Relaxed structures from a DFT study of gaseous VH; name: vanadium monohydride

They can include metastable forms and fragments. An ion may have rearranged or come apart. Learned potentials proposed many of the starting structures.

The neutral form of VH (1 H and 1 V atoms, quintet), relaxed in ωB97X-D3(BJ):
2
pbc="F F F"
V 0.424 0.727 0.106
H -0.424 -0.727 -0.106

The cation of VH (1 H and 1 V atoms, charge +1, quartet), relaxed in ωB97X-D3(BJ):
2
pbc="F F F"
V 0.425 0.687 0.108
H -0.425 -0.687 -0.108

The anion of VH (1 H and 1 V atoms, charge -1, quartet), relaxed in ωB97X-D3(BJ):
2
pbc="F F F"
V 0.463 0.749 0.118
H -0.463 -0.749 -0.118
